Relaxed structures: bilayer Hf3Se2

The layers stand free in vacuum.

One layer alone (Hf3Se2), relaxed in r2SCAN+rVV10:
5
Lattice="3.5366 0 0 0 3.5366 0 0 0 29.16" pbc="T T F"
Se 0 0 15.93
Hf 1.768 1.768 17.002
Hf 0 0 18.787
Hf 1.768 1.768 20.573
Se 0 0 21.645
